Relaxed structures: Fm-3m Al(111) on Pm-3m LuMg(110)

20 cells of Al(111) on 7 of LuMg(110), with [01-1] along [2-21]; the film is strained by +0.7% and −1.3% in the plane and +0.4% along its normal. The learned potential PET-MAD placed the film on the substrate, for up to three pairs of terminations. DFT then relaxed up to 6 Å on each side of the interface, with the rest of the substrate held and the rest of the film rigid, and the same atoms of each slab alone.

The interface (Al120Lu35Mg35), relaxed in r2SCAN+rVV10:
190
Lattice="3.7097 10.4925 0 -11.129 5.2462 0 0 0 38.4" pbc="T T F"
Mg -5.563 2.622 6.956
Mg -1.853 2.622 6.956
Mg -9.272 7.869 6.956
Mg -5.563 7.869 6.956
Mg -1.853 7.869 6.956
Mg 1.857 7.869 6.956
Mg -5.563 13.115 6.956
Lu -11.126 5.245 7.175
Lu -7.416 5.245 7.175
Lu -3.707 5.245 7.175
Lu 0.003 5.245 7.175
Lu -7.416 10.491 7.175
Lu -3.707 10.491 7.175
Lu 0.003 10.491 7.175
Lu -3.711 2.623 9.562
Lu -0.001 2.623 9.562
Lu -7.42 7.87 9.562
Lu -3.711 7.87 9.562
Lu -0.001 7.87 9.562
Lu -7.42 13.116 9.562
Lu -3.711 13.116 9.562
Mg -9.273 5.245 9.689
Mg -5.563 5.245 9.689
Mg -1.854 5.245 9.689
Mg -9.273 10.492 9.689
Mg -5.563 10.492 9.689
Mg -1.854 10.492 9.689
Mg 1.856 10.492 9.689
Lu 0 0 12.218
Mg -5.565 2.623 12.218
Mg -1.855 2.623 12.218
Lu -7.419 5.246 12.218
Lu -3.71 5.246 12.218
Lu 0 5.246 12.218
Mg -9.274 7.869 12.218
Mg -5.564 7.869 12.218
Mg -1.855 7.869 12.218
Mg 1.855 7.869 12.218
Lu -7.419 10.492 12.218
Lu -3.71 10.492 12.218
Lu 0 10.492 12.218
Mg -5.564 13.116 12.218
Mg 1.857 10.488 14.743
Lu -3.72 2.605 14.764
Lu -0.033 2.627 14.845
Mg -5.545 5.237 14.813
Mg -9.291 5.251 14.836
Lu -7.398 7.846 14.837
Lu -3.724 7.885 14.837
Lu 0.025 7.857 14.845
Mg -5.569 10.498 14.808
Mg -1.854 10.482 14.836
Lu -7.422 13.117 14.774
Lu -3.712 13.116 14.829
Mg -1.847 5.243 14.881
Mg 1.842 5.23 14.888
Lu 0.115 10.434 17.349
Mg -5.461 2.598 17.414
Mg -2.046 2.668 17.387
Lu -7.386 5.144 17.422
Mg -9.266 7.721 17.426
Mg 2.019 7.783 17.414
Mg -1.875 8.011 17.441
Lu -7.358 10.386 17.448
Lu 3.581 10.512 17.372
Lu -3.751 10.62 17.443
Mg -5.672 13.139 17.418
Lu -3.736 5.334 17.457
Mg -5.557 7.857 17.509
Lu -0.001 5.225 17.637
Al -0.623 2.572 19.737
Al -3.775 1.976 19.789
Al -5.548 4.189 19.827
Al 0.629 7.886 19.839
Al 1.841 10.496 19.832
Al -5.594 11.533 19.838
Al -7.401 13.724 19.808
Al -9.98 5.846 19.923
Al -1.167 9.882 19.915
Al -4.584 14.193 19.932
Al -2.62 4.445 20.008
Al -7.368 6.418 20.047
Al -4.658 6.708 20.006
Al -1.965 7.056 20.001
Al -9.158 8.648 20
Al -6.47 8.985 19.996
Al -3.757 9.291 20.038
Al -8.521 11.236 19.957
Al -2.835 12.044 19.963
Al -0.009 5.21 20.409
Al -2.173 1.583 22.134
Al 0.614 2.146 22.219
Al -4.051 3.63 22.226
Al 2.436 7.429 22.207
Al 0.584 9.469 22.207
Al 3.385 10.005 22.222
Al -1.268 11.525 22.223
Al -5.901 13.148 22.187
Al -3.108 13.645 22.238
Al -8.673 5.271 22.267
Al -5.878 5.748 22.266
Al -3.119 6.26 22.314
Al -7.73 7.908 22.292
Al -4.982 8.393 22.292
Al -2.207 8.908 22.278
Al -6.8 10.555 22.253
Al -4.059 11.027 22.281
Al -1.288 4.16 22.394
Al 1.611 4.773 22.375
Al -0.354 6.884 22.364
Al -0.642 1.074 24.6
Al -5.279 2.648 24.6
Al -2.497 3.172 24.6
Al 0.285 3.697 24.6
Al -7.134 4.746 24.6
Al -4.352 5.271 24.6
Al -1.57 5.796 24.6
Al 1.212 6.32 24.6
Al -8.989 6.845 24.6
Al -6.207 7.37 24.6
Al -3.425 7.894 24.6
Al -0.642 8.419 24.6
Al 2.14 8.943 24.6
Al -8.062 9.468 24.6
Al -5.279 9.993 24.6
Al -2.497 10.517 24.6
Al 0.285 11.042 24.6
Al -7.134 12.091 24.6
Al -4.352 12.616 24.6
Al -6.207 14.714 24.6
Al -3.734 2.123 26.907
Al -0.951 2.648 26.907
Al -5.589 4.222 26.907
Al -2.806 4.746 26.907
Al -0.024 5.271 26.907
Al -10.226 5.796 26.907
Al -7.443 6.32 26.907
Al -4.661 6.845 26.907
Al -1.879 7.37 26.907
Al 0.903 7.894 26.907
Al -9.298 8.419 26.907
Al -6.516 8.943 26.907
Al -3.734 9.468 26.907
Al -0.951 9.993 26.907
Al 1.831 10.517 26.907
Al -8.371 11.042 26.907
Al -5.589 11.566 26.907
Al -2.806 12.091 26.907
Al -7.443 13.665 26.907
Al -4.661 14.19 26.907
Al -2.192 1.605 29.208
Al 0.59 2.13 29.208
Al -4.047 3.704 29.208
Al -1.265 4.228 29.208
Al 1.517 4.753 29.208
Al -8.684 5.278 29.208
Al -5.902 5.802 29.208
Al -3.12 6.327 29.208
Al -0.338 6.852 29.208
Al 2.445 7.376 29.208
Al -7.757 7.901 29.208
Al -4.975 8.425 29.208
Al -2.192 8.95 29.208
Al 0.59 9.475 29.208
Al 3.372 9.999 29.208
Al -6.83 10.524 29.208
Al -4.047 11.049 29.208
Al -1.265 11.573 29.208
Al -5.902 13.147 29.208
Al -3.12 13.672 29.208
Al -0.655 1.082 31.531
Al -5.292 2.656 31.531
Al -2.51 3.18 31.531
Al 0.273 3.705 31.531
Al -7.147 4.754 31.531
Al -4.365 5.279 31.531
Al -1.582 5.804 31.531
Al 1.2 6.328 31.531
Al -9.002 6.853 31.531
Al -6.219 7.377 31.531
Al -3.437 7.902 31.531
Al -0.655 8.427 31.531
Al 2.127 8.951 31.531
Al -8.074 9.476 31.531
Al -5.292 10.001 31.531
Al -2.51 10.525 31.531
Al 0.273 11.05 31.531
Al -7.147 12.099 31.531
Al -4.365 12.624 31.531
Al -6.219 14.722 31.531

The strained slab of Fm-3m Al(111) alone (Al120), relaxed in r2SCAN+rVV10:
120
Lattice="3.7097 10.4925 0 -11.129 5.2462 0 0 0 25.6" pbc="T T F"
Al -3.727 2.098 7.022
Al -0.945 2.622 7.022
Al -5.582 4.196 7.022
Al -2.8 4.721 7.022
Al -0.017 5.245 7.022
Al -10.219 5.77 7.022
Al -7.437 6.294 7.022
Al -4.654 6.819 7.022
Al -1.872 7.344 7.022
Al 0.91 7.868 7.022
Al -9.291 8.393 7.022
Al -6.509 8.918 7.022
Al -3.727 9.442 7.022
Al -0.945 9.967 7.022
Al 1.838 10.491 7.022
Al -8.364 11.016 7.022
Al -5.582 11.541 7.022
Al -2.8 12.065 7.022
Al -7.437 13.639 7.022
Al -4.654 14.164 7.022
Al -2.183 1.578 9.346
Al 0.6 2.102 9.346
Al -4.037 3.676 9.346
Al -1.255 4.201 9.346
Al 1.527 4.726 9.346
Al -8.675 5.25 9.346
Al -5.892 5.775 9.346
Al -3.11 6.299 9.346
Al -0.328 6.824 9.346
Al 2.455 7.349 9.346
Al -7.747 7.873 9.346
Al -4.965 8.398 9.346
Al -2.183 8.922 9.346
Al 0.6 9.447 9.346
Al 3.382 9.972 9.346
Al -6.82 10.496 9.346
Al -4.037 11.021 9.346
Al -1.255 11.546 9.346
Al -5.892 13.12 9.346
Al -3.11 13.644 9.346
Al -0.646 1.067 11.647
Al -5.283 2.64 11.647
Al -2.5 3.165 11.647
Al 0.282 3.69 11.647
Al -7.137 4.739 11.647
Al -4.355 5.263 11.647
Al -1.573 5.788 11.647
Al 1.209 6.313 11.647
Al -8.992 6.837 11.647
Al -6.21 7.362 11.647
Al -3.428 7.887 11.647
Al -0.646 8.411 11.647
Al 2.137 8.936 11.647
Al -8.065 9.461 11.647
Al -5.283 9.985 11.647
Al -2.5 10.51 11.647
Al 0.282 11.034 11.647
Al -7.137 12.084 11.647
Al -4.355 12.608 11.647
Al -6.21 14.707 11.647
Al -3.737 2.116 13.954
Al -0.955 2.64 13.954
Al -5.592 4.214 13.954
Al -2.81 4.739 13.954
Al -0.027 5.263 13.954
Al -10.229 5.788 13.954
Al -7.447 6.313 13.954
Al -4.664 6.837 13.954
Al -1.882 7.362 13.954
Al 0.9 7.887 13.954
Al -9.302 8.411 13.954
Al -6.519 8.936 13.954
Al -3.737 9.461 13.954
Al -0.955 9.985 13.954
Al 1.828 10.51 13.954
Al -8.374 11.034 13.954
Al -5.592 11.559 13.954
Al -2.81 12.084 13.954
Al -7.447 13.658 13.954
Al -4.664 14.182 13.954
Al -2.196 1.598 16.255
Al 0.587 2.123 16.255
Al -4.051 3.696 16.255
Al -1.268 4.221 16.255
Al 1.514 4.746 16.255
Al -8.688 5.27 16.255
Al -5.905 5.795 16.255
Al -3.123 6.319 16.255
Al -0.341 6.844 16.255
Al 2.441 7.369 16.255
Al -7.76 7.893 16.255
Al -4.978 8.418 16.255
Al -2.196 8.943 16.255
Al 0.587 9.467 16.255
Al 3.369 9.992 16.255
Al -6.833 10.517 16.255
Al -4.05 11.041 16.255
Al -1.268 11.566 16.255
Al -5.905 13.14 16.255
Al -3.123 13.664 16.255
Al -0.658 1.075 18.578
Al -5.295 2.648 18.578
Al -2.513 3.173 18.578
Al 0.269 3.698 18.578
Al -7.15 4.747 18.578
Al -4.368 5.271 18.578
Al -1.586 5.796 18.578
Al 1.197 6.321 18.578
Al -9.005 6.845 18.578
Al -6.223 7.37 18.578
Al -3.44 7.895 18.578
Al -0.658 8.419 18.578
Al 2.124 8.944 18.578
Al -8.078 9.469 18.578
Al -5.295 9.993 18.578
Al -2.513 10.518 18.578
Al 0.269 11.042 18.578
Al -7.15 12.092 18.578
Al -4.368 12.616 18.578
Al -6.223 14.715 18.578
